Relaxed structures from a DFT study of interstitial O at the metastable form of the coincidence interface of Si-terminated NiSi2(111) with N-terminated TiN(111)

They can include metastable forms and reference structures, such as a clean host or a free molecule. Learned potentials proposed many of the starting structures, and made any amorphous part.

A periodic cell (N48Ni36OSi72Ti36), relaxed in r2SCAN with the first 45 atoms held:
193
Lattice="9.52 3.2978 0 -7.616 6.5957 0 -0.0978 -0.2688 24.8727" pbc="T T T"
Ti 0.23 1.734 19.207
Ti 2.212 3.739 19.192
Ti -0.53 4.455 19.18
Ti 3.134 1.023 19.334
Ti -2.58 2.3 19.33
Ti -3.425 4.989 19.309
Ti -6.394 5.539 19.324
Ti 4.136 5.991 19.331
Ti 1.374 6.605 19.339
Ti 7.956 2.834 19.395
Ti 5.018 3.283 19.395
Ti -1.523 7.114 19.366
N 4.733 1.567 20.428
N 1.815 2.122 20.371
N -0.968 2.896 20.363
N 6.617 3.94 20.432
N 1.079 4.915 20.362
N 0.097 7.712 20.428
N 0.018 0.171 20.532
N 3.673 4.339 20.528
N -1.768 5.422 20.497
N -3.869 3.402 20.581
N -4.79 5.954 20.581
N 2.978 7.175 20.591
Si -5.063 4.414 21.464
Si 0.92 1.249 21.676
Si -1.271 4.122 21.666
Si 2.285 4.577 21.665
Si 6.45 4.294 22.107
Si 0.495 7.688 22.103
Si -3.096 7.839 22.106
Ni -3.22 3.271 22.644
Ni -4.995 6.576 22.648
Ni 2.54 6.683 22.647
Ni 0.652 3.313 22.863
Ni 8.339 3.252 22.881
Ni 4.474 3.402 22.885
Ni -1.339 6.583 22.905
Si -1.232 2.18 23.397
Si 2.574 2.246 23.407
Si 0.606 5.511 23.41
Si 6.363 2.216 23.459
Si -3.17 5.428 23.485
Si 4.391 5.565 23.486
Si 2.633 8.836 23.491
Si -3.088 3.556 0.073
Si -4.924 6.837 0.078
Si 2.666 6.909 0.078
Si 0.764 3.57 0.198
Si 4.535 3.61 0.214
Si 8.431 3.573 0.213
Si -1.168 6.817 0.228
Ni 2.677 2.416 0.928
Ni -1.181 2.485 0.918
Ni 6.473 2.471 0.92
Ni 0.794 5.797 0.933
Ni -3.069 5.718 0.981
Ni 4.541 5.801 0.973
Ni 2.711 9.067 0.984
Si 0.749 1.38 1.685
Si 2.659 4.642 1.679
Si -1.125 4.667 1.687
Si 6.458 4.678 1.683
Si -3.04 7.935 1.697
Si 0.778 7.978 1.699
Si -4.951 4.66 1.754
Si 2.68 2.426 3.25
Si -1.147 2.462 3.242
Si 6.482 2.456 3.254
Si -3.052 5.728 3.281
Si 0.778 5.765 3.254
Si 4.567 5.76 3.271
Si 2.69 9.046 3.284
Ni 0.754 1.366 4.013
Ni 2.664 4.617 3.998
Ni -1.115 4.658 4.017
Ni 6.483 4.656 4.005
Ni -3.026 7.927 4.03
Ni 0.772 7.964 4.031
Ni -4.945 4.635 4.082
Si -3.023 3.546 4.81
Si 0.767 3.542 4.824
Si 4.588 3.543 4.77
Si 8.381 3.56 4.815
Si -4.956 6.845 4.795
Si -1.117 6.845 4.817
Si 2.665 6.818 4.795
Si 2.675 4.599 6.343
Si 6.5 4.64 6.348
Si 0.763 1.341 6.377
Si -4.941 4.609 6.392
Si -1.107 4.634 6.377
Si -3.017 7.92 6.365
Si 0.776 7.936 6.378
Ni 4.61 3.529 7.047
Ni -3.007 3.533 7.105
Ni 0.773 3.524 7.144
Ni 8.384 3.548 7.121
Ni -4.956 6.817 7.079
Ni -1.103 6.825 7.126
Ni 2.669 6.77 7.071
Si 2.717 2.442 7.863
Si 6.498 2.442 7.928
Si -3.028 5.747 7.867
Si 4.602 5.702 7.89
Si 2.655 8.975 7.897
Si -1.13 2.412 8.03
Si 0.769 5.695 7.99
Si 2.643 6.676 9.442
Si 4.704 3.54 9.509
Si -2.954 3.614 9.492
Si -4.994 6.906 9.453
Si -1.174 6.858 9.543
Si 0.716 3.484 9.575
Si 8.373 3.54 9.599
Ni 2.866 2.426 10.063
Ni 4.702 5.719 10.147
Ni -3.113 5.869 10.096
Ni 2.571 8.799 10.149
Ni 0.751 1.297 10.203
Ni 6.542 2.406 10.161
Ni 0.6 5.751 10.246
Ni -1.247 2.55 10.391
Si -4.895 4.635 10.55
O 1.895 4.106 10.8
Si -2.956 8.055 11.196
Si 6.533 4.399 11.303
Si -1.43 4.919 11.307
Si 0.508 7.812 11.298
Si 0.23 1.718 12.247
Si -6.31 5.562 12.288
Si 4.21 6.113 12.27
Si 2.118 3.977 12.396
N 4.72 1.627 12.975
N 1.785 2.372 13.027
N 3.647 4.543 13.023
N -1.818 5.376 13
N 0.128 7.737 13.041
N 0.143 0.107 13.104
N 6.628 3.95 13.051
N 2.988 7.226 13.092
N -0.865 2.661 13.244
N -3.933 3.255 13.247
N -4.89 6.053 13.212
N 1.022 4.937 13.256
Ti 6.34 2.182 14.149
Ti -3.187 6.571 14.112
Ti -2.259 3.803 14.185
Ti -0.308 6.072 14.162
Ti -1.365 1.072 14.337
Ti 3.561 2.697 14.305
Ti 5.405 4.884 14.364
Ti 1.542 8.284 14.371
Ti 1.635 0.62 14.474
Ti 0.567 3.348 14.481
Ti -5.031 4.442 14.48
Ti 2.514 5.599 14.501
N -1.576 7.154 15.448
N 3.244 1.099 15.545
N 5.08 3.265 15.542
N -0.662 4.442 15.538
N -3.44 4.962 15.535
N 0.301 1.659 15.607
N -2.563 2.193 15.558
N 7.904 2.754 15.556
N 2.254 3.858 15.585
N -6.352 5.54 15.625
N 4.126 6.054 15.635
N 1.242 6.655 15.579
Ti -1.906 5.509 16.731
Ti 0.007 0.024 16.834
Ti 4.772 1.642 16.777
Ti 1.938 2.215 16.814
Ti -0.97 2.744 16.796
Ti -3.826 3.294 16.823
Ti 6.639 3.835 16.827
Ti 3.821 4.414 16.834
Ti 0.96 4.999 16.804
Ti -4.713 6.064 16.812
Ti 0.031 7.724 16.81
Ti 2.868 7.205 16.866
N 1.585 0.554 18.036
N 3.534 2.703 18.049
N 0.634 3.315 17.965
N -2.222 3.892 18.015
N 2.568 5.511 18.038
N -0.288 6.106 18.037
N -1.331 1.118 18.057
N 6.351 2.203 18.113
N -5.06 4.423 18.082
N 5.391 4.934 18.086
N -3.131 6.604 18.063
N 1.574 8.284 18.092

A periodic cell (N48Ni36OSi72Ti36), relaxed in r2SCAN with the first 45 atoms held:
193
Lattice="9.52 3.2978 0 -7.616 6.5957 0 -0.0978 -0.2688 24.8727" pbc="T T T"
Ti 0.23 1.734 19.207
Ti 2.212 3.739 19.192
Ti -0.53 4.455 19.18
Ti 3.134 1.023 19.334
Ti -2.58 2.3 19.33
Ti -3.425 4.989 19.309
Ti -6.394 5.539 19.324
Ti 4.136 5.991 19.331
Ti 1.374 6.605 19.339
Ti 7.956 2.834 19.395
Ti 5.018 3.283 19.395
Ti -1.523 7.114 19.366
N 4.733 1.567 20.428
N 1.815 2.122 20.371
N -0.968 2.896 20.363
N 6.617 3.94 20.432
N 1.079 4.915 20.362
N 0.097 7.712 20.428
N 0.018 0.171 20.532
N 3.673 4.339 20.528
N -1.768 5.422 20.497
N -3.869 3.402 20.581
N -4.79 5.954 20.581
N 2.978 7.175 20.591
Si -5.063 4.414 21.464
Si 0.92 1.249 21.676
Si -1.271 4.122 21.666
Si 2.285 4.577 21.665
Si 6.45 4.294 22.107
Si 0.495 7.688 22.103
Si -3.096 7.839 22.106
Ni -3.22 3.271 22.644
Ni -4.995 6.576 22.648
Ni 2.54 6.683 22.647
Ni 0.652 3.313 22.863
Ni 8.339 3.252 22.881
Ni 4.474 3.402 22.885
Ni -1.339 6.583 22.905
Si -1.232 2.18 23.397
Si 2.574 2.246 23.407
Si 0.606 5.511 23.41
Si 6.363 2.216 23.459
Si -3.17 5.428 23.485
Si 4.391 5.565 23.486
Si 2.633 8.836 23.491
Si -3.101 3.55 0.074
Si -4.937 6.836 0.075
Si 2.652 6.906 0.076
Si 0.75 3.567 0.198
Si 4.521 3.614 0.216
Si 8.418 3.565 0.212
Si -1.188 6.813 0.228
Ni 2.661 2.414 0.925
Ni -1.193 2.474 0.918
Ni 6.456 2.464 0.914
Ni 0.775 5.796 0.933
Ni -3.092 5.709 0.975
Ni 4.522 5.808 0.984
Ni 2.699 9.062 0.985
Si 0.736 1.372 1.693
Si 2.639 4.639 1.677
Si -1.147 4.66 1.677
Si 6.439 4.672 1.675
Si -3.061 7.927 1.689
Si 0.763 7.977 1.699
Si -4.971 4.662 1.78
Si -1.173 2.448 3.242
Si 2.648 2.422 3.248
Si 6.452 2.447 3.247
Si -3.09 5.723 3.276
Si 0.745 5.761 3.254
Si 4.535 5.767 3.284
Si 2.665 9.042 3.289
Ni 0.729 1.355 4.027
Ni -1.158 4.65 3.996
Ni 2.63 4.614 3.994
Ni 6.448 4.644 3.987
Ni -3.061 7.917 4.012
Ni 0.744 7.962 4.032
Ni -4.975 4.651 4.133
Si -3.051 3.528 4.805
Si 0.724 3.54 4.816
Si 4.551 3.53 4.752
Si 8.346 3.56 4.82
Si -1.155 6.84 4.795
Si 2.626 6.808 4.806
Si -4.981 6.865 4.851
Si -1.173 4.628 6.341
Si 2.613 4.584 6.345
Si 6.453 4.618 6.327
Si 0.721 1.344 6.397
Si -4.985 4.639 6.44
Si -3.058 7.923 6.353
Si 0.74 7.925 6.369
Ni 4.559 3.512 7.014
Ni -3.05 3.5 7.106
Ni 0.683 3.534 7.116
Ni 8.329 3.542 7.135
Ni -1.146 6.818 7.093
Ni 2.621 6.759 7.091
Ni -4.975 6.885 7.184
Si -3.06 5.722 7.826
Si 6.45 2.412 7.913
Si 4.545 5.686 7.865
Si 2.593 8.964 7.878
Si 2.611 2.519 8.017
Si 0.697 5.705 7.982
Si -1.165 2.391 8.058
Si 4.663 3.536 9.37
Si -3.071 3.452 9.46
Si 2.538 6.702 9.467
Si -1.184 6.77 9.525
Si -5.098 6.941 9.541
Si 8.309 3.522 9.648
Si 0.5 3.597 9.561
Ni -3.123 5.596 10.022
Ni 4.524 5.611 10.148
Ni 2.576 8.896 10.147
Ni 0.737 1.443 10.182
Ni 6.407 2.344 10.162
Ni 2.645 3.245 10.206
Ni 0.659 5.705 10.269
Ni -1.376 2.467 10.408
Si -5.006 4.512 10.498
O -3.953 7.214 10.773
Si 4.468 1.973 11.332
Si 6.473 4.363 11.32
Si -1.367 4.86 11.293
Si 0.481 7.795 11.27
Si 2.234 3.893 12.249
Si 0.263 1.701 12.262
Si -6.278 5.54 12.295
Si 4.226 6.102 12.299
N 4.696 1.715 13.044
N -1.818 5.389 12.96
N 0.132 7.746 13.026
N 0.16 0.088 13.105
N 1.8 2.317 13.111
N 6.627 3.937 13.071
N 3.7 4.547 13.114
N 2.997 7.219 13.103
N -0.856 2.657 13.224
N 1.083 4.887 13.179
N -4.872 6.04 13.227
N -3.916 3.258 13.252
Ti -0.276 6.056 14.12
Ti -3.162 6.572 14.08
Ti 6.359 2.185 14.165
Ti -2.237 3.799 14.174
Ti -1.349 1.072 14.343
Ti 3.527 2.736 14.374
Ti 0.596 3.358 14.434
Ti 5.411 4.889 14.383
Ti 1.555 8.276 14.367
Ti 1.647 0.626 14.476
Ti -5.023 4.438 14.499
Ti 2.509 5.579 14.465
N -1.568 7.147 15.43
N -0.653 4.443 15.517
N -3.429 4.969 15.528
N 3.25 1.094 15.558
N 0.306 1.662 15.606
N -2.55 2.198 15.56
N 7.911 2.753 15.555
N 5.091 3.268 15.563
N 2.247 3.866 15.596
N -6.349 5.535 15.629
N 4.125 6.054 15.642
N 1.246 6.65 15.567
Ti -1.902 5.515 16.718
Ti 0.007 0.01 16.835
Ti 4.774 1.64 16.791
Ti 1.93 2.212 16.821
Ti -0.962 2.748 16.79
Ti -3.811 3.295 16.829
Ti 6.646 3.842 16.838
Ti 3.825 4.425 16.843
Ti 0.959 4.996 16.789
Ti -4.713 6.064 16.82
Ti 0.027 7.722 16.797
Ti 2.866 7.2 16.867
N 1.583 0.552 18.038
N 0.634 3.319 17.967
N -2.216 3.894 18.012
N 2.564 5.511 18.041
N -0.286 6.105 18.033
N -1.324 1.121 18.055
N 6.353 2.204 18.113
N 3.533 2.703 18.051
N -5.06 4.419 18.08
N 5.395 4.937 18.09
N -3.128 6.603 18.063
N 1.573 8.28 18.09

A periodic cell (N48Ni36OSi72Ti36), relaxed in r2SCAN with the first 45 atoms held:
193
Lattice="9.52 3.2978 0 -7.616 6.5957 0 -0.0978 -0.2688 24.8727" pbc="T T T"
Ti 0.23 1.734 19.207
Ti 2.212 3.739 19.192
Ti -0.53 4.455 19.18
Ti 3.134 1.023 19.334
Ti -2.58 2.3 19.33
Ti -3.425 4.989 19.309
Ti -6.394 5.539 19.324
Ti 4.136 5.991 19.331
Ti 1.374 6.605 19.339
Ti 7.956 2.834 19.395
Ti 5.018 3.283 19.395
Ti -1.523 7.114 19.366
N 4.733 1.567 20.428
N 1.815 2.122 20.371
N -0.968 2.896 20.363
N 6.617 3.94 20.432
N 1.079 4.915 20.362
N 0.097 7.712 20.428
N 0.018 0.171 20.532
N 3.673 4.339 20.528
N -1.768 5.422 20.497
N -3.869 3.402 20.581
N -4.79 5.954 20.581
N 2.978 7.175 20.591
Si -5.063 4.414 21.464
Si 0.92 1.249 21.676
Si -1.271 4.122 21.666
Si 2.285 4.577 21.665
Si 6.45 4.294 22.107
Si 0.495 7.688 22.103
Si -3.096 7.839 22.106
Ni -3.22 3.271 22.644
Ni -4.995 6.576 22.648
Ni 2.54 6.683 22.647
Ni 0.652 3.313 22.863
Ni 8.339 3.252 22.881
Ni 4.474 3.402 22.885
Ni -1.339 6.583 22.905
Si -1.232 2.18 23.397
Si 2.574 2.246 23.407
Si 0.606 5.511 23.41
Si 6.363 2.216 23.459
Si -3.17 5.428 23.485
Si 4.391 5.565 23.486
Si 2.633 8.836 23.491
Si -3.113 3.572 0.078
Si -4.947 6.858 0.08
Si 2.645 6.926 0.079
Si 0.734 3.592 0.201
Si 4.514 3.633 0.221
Si 8.406 3.589 0.215
Si -1.199 6.838 0.233
Ni 2.646 2.443 0.929
Ni -1.212 2.5 0.922
Ni 6.451 2.489 0.934
Ni 0.766 5.824 0.934
Ni -3.104 5.739 0.989
Ni 4.512 5.829 0.986
Ni 2.685 9.087 0.988
Si 0.719 1.402 1.69
Si -1.155 4.69 1.681
Si 2.627 4.67 1.687
Si 6.422 4.701 1.695
Si -3.075 7.963 1.7
Si 0.756 8.001 1.718
Si -4.987 4.686 1.781
Si -1.201 2.496 3.25
Si 2.626 2.473 3.255
Si 6.44 2.493 3.276
Si -3.108 5.774 3.294
Si 0.733 5.811 3.259
Si 4.513 5.809 3.29
Si 2.643 9.086 3.295
Ni 0.698 1.407 4.018
Ni -1.164 4.701 3.998
Ni 2.608 4.667 4.009
Ni 6.419 4.697 4.022
Ni -3.087 7.98 4.03
Ni -5.004 4.69 4.131
Ni 0.739 7.998 4.069
Si -3.07 3.597 4.81
Si 0.709 3.588 4.827
Si 4.519 3.592 4.8
Si 8.322 3.609 4.829
Si -5.015 6.911 4.831
Si -1.178 6.893 4.801
Si 2.618 6.852 4.86
Si -1.173 4.709 6.344
Si 0.681 1.407 6.384
Si 2.591 4.651 6.365
Si 6.416 4.702 6.372
Si -3.11 8.01 6.369
Si 0.729 7.982 6.424
Si -5.021 4.687 6.45
Ni -3.055 3.624 7.096
Ni 0.68 3.589 7.135
Ni 4.507 3.596 7.086
Ni 8.3 3.611 7.132
Ni -5.032 6.93 7.132
Ni -1.188 6.901 7.092
Ni 2.624 6.796 7.179
Si -3.106 5.858 7.847
Si 6.391 2.509 7.931
Si 2.583 9.077 7.922
Si -1.183 2.468 8.041
Si 2.607 2.558 8.001
Si 0.656 5.763 8.005
Si 4.574 5.757 7.972
Si -2.942 3.858 9.404
Si 2.573 6.673 9.547
Si -1.319 6.939 9.488
Si -5.146 7.066 9.542
Si 8.232 3.507 9.598
Si 0.509 3.561 9.611
Si 4.478 3.614 9.574
Ni -3.259 6.001 10.095
Ni 0.538 1.341 10.221
Ni 6.334 2.458 10.162
Ni 5.064 5.731 10.199
Ni 2.449 8.784 10.173
Ni 2.566 2.689 10.287
Ni 0.371 5.777 10.25
Ni -1.533 2.512 10.367
Si -4.974 4.648 10.515
O 2.312 5.71 10.925
Si 4.488 1.548 11.221
Si -1.532 5.053 11.313
Si 0.365 7.913 11.259
Si 6.499 4.309 11.403
Si 2.274 4.304 11.899
Si 0.33 1.706 12.301
Si -6.307 5.547 12.314
Si 4.31 6.187 12.28
N 4.693 1.636 12.99
N 3.719 4.614 12.985
N -1.841 5.4 13.019
N 0.114 7.746 13.019
N 0.14 0.069 13.128
N 6.643 3.92 13.11
N 1.097 4.87 13.132
N 3.027 7.242 13.13
N 1.797 2.199 13.207
N -0.849 2.65 13.201
N -4.876 6.037 13.234
N -3.877 3.282 13.299
Ti -0.263 6.06 14.121
Ti -3.18 6.567 14.118
Ti 6.327 2.167 14.171
Ti 3.484 2.719 14.242
Ti -2.196 3.789 14.192
Ti -1.33 1.068 14.356
Ti 0.651 3.362 14.375
Ti 5.408 4.899 14.379
Ti 2.527 5.567 14.416
Ti 1.548 8.275 14.37
Ti 1.639 0.606 14.494
Ti -5.017 4.443 14.518
N -1.563 7.141 15.437
N 3.246 1.104 15.543
N 5.071 3.264 15.524
N -0.633 4.431 15.505
N 0.302 1.655 15.617
N -2.55 2.193 15.563
N 7.905 2.744 15.556
N 2.258 3.86 15.56
N -3.424 4.964 15.553
N -6.357 5.516 15.646
N 4.127 6.046 15.634
N 1.255 6.637 15.552
Ti -1.899 5.52 16.728
Ti 0.008 -0.005 16.85
Ti 4.776 1.643 16.777
Ti 1.932 2.214 16.808
Ti -0.96 2.749 16.787
Ti -3.81 3.289 16.834
Ti 6.65 3.836 16.829
Ti 3.827 4.409 16.825
Ti 0.96 4.986 16.77
Ti -4.718 6.061 16.838
Ti 0.027 7.713 16.797
Ti 2.863 7.178 16.859
N 1.582 0.553 18.04
N 3.533 2.702 18.046
N 0.637 3.317 17.962
N -2.214 3.891 18.012
N 2.566 5.497 18.035
N -0.28 6.099 18.029
N -1.323 1.121 18.052
N 6.355 2.2 18.108
N -5.063 4.413 18.082
N 5.392 4.931 18.084
N -3.129 6.604 18.062
N 1.574 8.272 18.091

A periodic cell (N48Ni36OSi72Ti36), relaxed in r2SCAN with the first 45 atoms held:
193
Lattice="9.52 3.2978 0 -7.616 6.5957 0 -0.0978 -0.2688 24.8727" pbc="T T T"
Ti 0.23 1.734 19.207
Ti 2.212 3.739 19.192
Ti -0.53 4.455 19.18
Ti 3.134 1.023 19.334
Ti -2.58 2.3 19.33
Ti -3.425 4.989 19.309
Ti -6.394 5.539 19.324
Ti 4.136 5.991 19.331
Ti 1.374 6.605 19.339
Ti 7.956 2.834 19.395
Ti 5.018 3.283 19.395
Ti -1.523 7.114 19.366
N 4.733 1.567 20.428
N 1.815 2.122 20.371
N -0.968 2.896 20.363
N 6.617 3.94 20.432
N 1.079 4.915 20.362
N 0.097 7.712 20.428
N 0.018 0.171 20.532
N 3.673 4.339 20.528
N -1.768 5.422 20.497
N -3.869 3.402 20.581
N -4.79 5.954 20.581
N 2.978 7.175 20.591
Si -5.063 4.414 21.464
Si 0.92 1.249 21.676
Si -1.271 4.122 21.666
Si 2.285 4.577 21.665
Si 6.45 4.294 22.107
Si 0.495 7.688 22.103
Si -3.096 7.839 22.106
Ni -3.22 3.271 22.644
Ni -4.995 6.576 22.648
Ni 2.54 6.683 22.647
Ni 0.652 3.313 22.863
Ni 8.339 3.252 22.881
Ni 4.474 3.402 22.885
Ni -1.339 6.583 22.905
Si -1.232 2.18 23.397
Si 2.574 2.246 23.407
Si 0.606 5.511 23.41
Si 6.363 2.216 23.459
Si -3.17 5.428 23.485
Si 4.391 5.565 23.486
Si 2.633 8.836 23.491
Si -3.103 3.572 0.076
Si -4.939 6.859 0.076
Si 2.653 6.926 0.078
Si 0.746 3.59 0.197
Si 4.518 3.634 0.215
Si 8.412 3.591 0.211
Si -1.188 6.837 0.228
Ni 2.657 2.442 0.929
Ni -1.198 2.5 0.919
Ni 6.452 2.489 0.919
Ni 0.777 5.82 0.928
Ni -3.091 5.741 0.981
Ni 4.522 5.827 0.981
Ni 2.692 9.091 0.979
Si 0.731 1.402 1.69
Si -1.145 4.689 1.674
Si 2.638 4.668 1.682
Si 6.436 4.698 1.683
Si -3.065 7.961 1.696
Si 0.762 8.003 1.694
Si -4.976 4.689 1.76
Si -1.179 2.494 3.243
Si 0.748 5.806 3.247
Si 2.643 2.471 3.252
Si 6.448 2.491 3.254
Si -3.09 5.774 3.28
Si 4.532 5.805 3.281
Si 2.658 9.092 3.28
Ni 0.719 1.406 4.023
Ni -1.151 4.699 3.991
Ni 2.625 4.664 4.006
Ni 6.444 4.688 4.004
Ni -3.07 7.974 4.028
Ni 0.745 8.005 4.023
Ni -4.986 4.694 4.094
Si -3.06 3.59 4.777
Si 0.724 3.588 4.82
Si 4.544 3.587 4.783
Si 8.344 3.602 4.818
Si -4.995 6.902 4.824
Si -1.154 6.892 4.783
Si 2.628 6.866 4.808
Si -1.16 4.698 6.333
Si 6.45 4.69 6.347
Si 0.713 1.406 6.396
Si -5.001 4.702 6.4
Si 2.613 4.655 6.361
Si -3.074 7.998 6.364
Si 0.745 7.998 6.367
Ni -3.062 3.602 7.046
Ni 0.694 3.595 7.137
Ni 4.55 3.597 7.068
Ni 8.335 3.6 7.128
Ni 2.631 6.835 7.098
Ni -4.997 6.919 7.13
Ni -1.146 6.897 7.071
Si -3.065 5.82 7.822
Si 6.429 2.507 7.916
Si 4.562 5.77 7.894
Si 2.618 9.053 7.919
Si -1.177 2.476 8.01
Si 2.647 2.555 7.959
Si 0.711 5.767 7.961
Si -3.061 3.641 9.362
Si 4.552 3.627 9.531
Si 2.609 6.712 9.474
Si -1.207 6.951 9.455
Si 8.29 3.494 9.591
Si 0.636 3.58 9.625
Si -5.024 7.075 9.552
Ni 6.386 2.454 10.148
Ni -3.142 5.912 10.055
Ni 0.644 1.355 10.199
Ni 2.652 2.731 10.242
Ni 4.657 5.786 10.165
Ni 0.657 5.866 10.191
Ni 2.532 8.843 10.163
Ni -1.482 2.358 10.281
Si -4.935 4.705 10.536
O -0.394 4.193 10.978
Si 4.521 1.571 11.21
Si 6.458 4.359 11.35
Si 0.445 7.897 11.258
Si -1.63 5.216 11.41
Si 2.244 3.858 12.205
Si 0.254 1.683 12.268
Si -6.294 5.543 12.314
Si 4.228 6.109 12.286
N 4.691 1.625 12.989
N 0.122 7.741 13.015
N 0.148 0.079 13.112
N 1.793 2.307 13.106
N 6.625 3.926 13.081
N 3.701 4.531 13.059
N -1.839 5.426 13.073
N 3.004 7.216 13.098
N -0.867 2.639 13.217
N 1.105 4.884 13.16
N -4.877 6.043 13.234
N -3.912 3.258 13.256
Ti 6.341 2.164 14.15
Ti -0.232 6.055 14.149
Ti -2.232 3.767 14.197
Ti -3.184 6.588 14.157
Ti -1.354 1.058 14.349
Ti 3.542 2.714 14.327
Ti 0.605 3.357 14.422
Ti 5.402 4.88 14.375
Ti 1.545 8.269 14.367
Ti 1.641 0.621 14.481
Ti -5.02 4.437 14.497
Ti 2.525 5.556 14.451
N -1.562 7.144 15.45
N -0.649 4.433 15.519
N -3.433 4.954 15.548
N 3.244 1.095 15.562
N 0.301 1.659 15.605
N -2.554 2.19 15.563
N 7.908 2.741 15.556
N 5.087 3.257 15.552
N 2.254 3.856 15.582
N -6.352 5.529 15.63
N 4.13 6.047 15.638
N 1.256 6.64 15.561
Ti -1.901 5.507 16.73
Ti 0.01 0.007 16.841
Ti 4.773 1.638 16.793
Ti 1.937 2.208 16.811
Ti -0.958 2.746 16.79
Ti -3.816 3.289 16.832
Ti 6.647 3.835 16.827
Ti 3.824 4.414 16.837
Ti 0.959 4.991 16.785
Ti -4.717 6.057 16.828
Ti 0.026 7.717 16.802
Ti 2.859 7.187 16.855
N 1.582 0.551 18.039
N 0.637 3.315 17.965
N -2.217 3.889 18.014
N 2.566 5.504 18.038
N -0.283 6.101 18.033
N -1.325 1.118 18.052
N 6.354 2.201 18.112
N 3.533 2.702 18.052
N -5.064 4.414 18.08
N 5.393 4.932 18.088
N -3.129 6.601 18.064
N 1.574 8.277 18.089
